Relaxed crystal structures

Ca6Hg5Tl (Immm), relaxed in r2SCAN+rVV10:
{"group": "Immm", "cell": {"a": 5.285, "b": 7.523, "c": 15.868}, "sites": [["Ca", "4g", 0, 0.2451, 0], ["Ca", "8l", 0, 0.2522, 0.3317], ["Hg", "2b", 0, 0.5, 0.5], ["Hg", "4i", 0, 0, 0.1652], ["Hg", "4j", 0.5, 0, 0.3357], ["Tl", "2c", 0.5, 0.5, 0]]}

Ca5Hg3 (I4/mcm), relaxed in r2SCAN+rVV10:
{"group": "I4/mcm", "cell": {"a": 8.138, "c": 14.547}, "sites": [["Ca", "4c", 0, 0, 0], ["Ca", "16l", 0.1657, 0.6657, 0.1472], ["Hg", "4a", 0, 0, 0.25], ["Hg", "8h", 0.3677, 0.8677, 0]]}

CaHg3 (P63/mmc), relaxed in r2SCAN+rVV10:
{"group": "P6_3/mmc", "cell": {"a": 6.62, "c": 5.018}, "sites": [["Ca", "2c", "1/3", "2/3", 0.25], ["Hg", "6h", 0.8377, 0.6754, 0.25]]}

Ca3Hg (Pnma), relaxed in r2SCAN+rVV10:
{"group": "Pnma", "cell": {"a": 8.344, "b": 9.807, "c": 6.751}, "sites": [["Ca", "4c", 0.032, 0.25, 0.1251], ["Ca", "8d", 0.1731, 0.0611, 0.6502], ["Hg", "4c", 0.3766, 0.25, 0.9464]]}

HgTl2 (I4/mmm), relaxed in r2SCAN+rVV10:
{"group": "I4/mmm", "cell": {"a": 3.773, "c": 11.622}, "sites": [["Hg", "2a", 0, 0, 0], ["Tl", "4e", 0, 0, 0.3412]]}

Ca6Tl5 (Immm), relaxed in r2SCAN+rVV10:
{"group": "Immm", "cell": {"a": 5.357, "b": 7.706, "c": 16.101}, "sites": [["Ca", "4g", 0, 0.252, 0], ["Ca", "8l", 0, 0.2478, 0.3366], ["Tl", "2b", 0, 0.5, 0.5], ["Tl", "4i", 0, 0, 0.17], ["Tl", "4j", 0.5, 0, 0.3326]]}

Ca3Tl5 (Cmcm), relaxed in r2SCAN+rVV10:
{"group": "Cmcm", "cell": {"a": 10.208, "b": 8.271, "c": 10.57}, "sites": [["Ca", "4c", 0, 0.0804, 0.25], ["Ca", "8e", 0.2852, 0, 0], ["Tl", "4c", 0, 0.4739, 0.25], ["Tl", "8f", 0, 0.2051, 0.534], ["Tl", "8g", 0.2149, 0.7612, 0.25]]}

Ca2Hg (Pnma), relaxed in r2SCAN+rVV10:
{"group": "Pnma", "cell": {"a": 7.649, "b": 4.897, "c": 9.82}, "sites": [["Ca", "4c", 0.0268, 0.25, 0.177], ["Ca", "4c", 0.1513, 0.25, 0.5695], ["Hg", "4c", 0.2452, 0.25, 0.8818]]}

Hg11Tl (P6/mmm), relaxed in r2SCAN+rVV10:
{"group": "P6/mmm", "cell": {"a": 10.673, "c": 3.051}, "sites": [["Hg", "2c", "1/3", "2/3", 0], ["Hg", "3f", 0.5, 0, 0], ["Hg", "6m", 0.1712, 0.3424, 0.5], ["Tl", "1a", 0, 0, 0]]}

Hg8Tl (I4/mmm), relaxed in r2SCAN+rVV10:
{"group": "I4/mmm", "cell": {"a": 10.118, "c": 4.503}, "sites": [["Hg", "8h", 0.3287, 0.3287, 0], ["Hg", "8i", 0.337, 0, 0], ["Tl", "2a", 0, 0, 0]]}

Ca3Hg2 (P4/mbm), relaxed in r2SCAN+rVV10:
{"group": "P4/mbm", "cell": {"a": 8.39, "c": 4.207}, "sites": [["Ca", "2a", 0, 0, 0], ["Ca", "4h", 0.1581, 0.6581, 0.5], ["Hg", "4g", 0.3622, 0.8622, 0]]}

HgTl6 (R-3), relaxed in r2SCAN+rVV10:
{"group": "R-3", "cell": {"a": 14.345, "c": 3.344}, "sites": [["Hg", "3a", 0, 0, 0], ["Tl", "18f", 0.0436, 0.2323, 0.7196]]}

CaHg2 (P6/mmm), relaxed in r2SCAN+rVV10:
{"group": "P6/mmm", "cell": {"a": 4.914, "c": 3.52}, "sites": [["Ca", "1a", 0, 0, 0], ["Hg", "2d", "1/3", "2/3", 0.5]]}

CaTl2 (P63/mmc), relaxed in r2SCAN+rVV10:
{"group": "P6_3/mmc", "cell": {"a": 4.964, "c": 7.926}, "sites": [["Ca", "2b", 0, 0, 0.25], ["Tl", "4f", "1/3", "2/3", 0.4482]]}
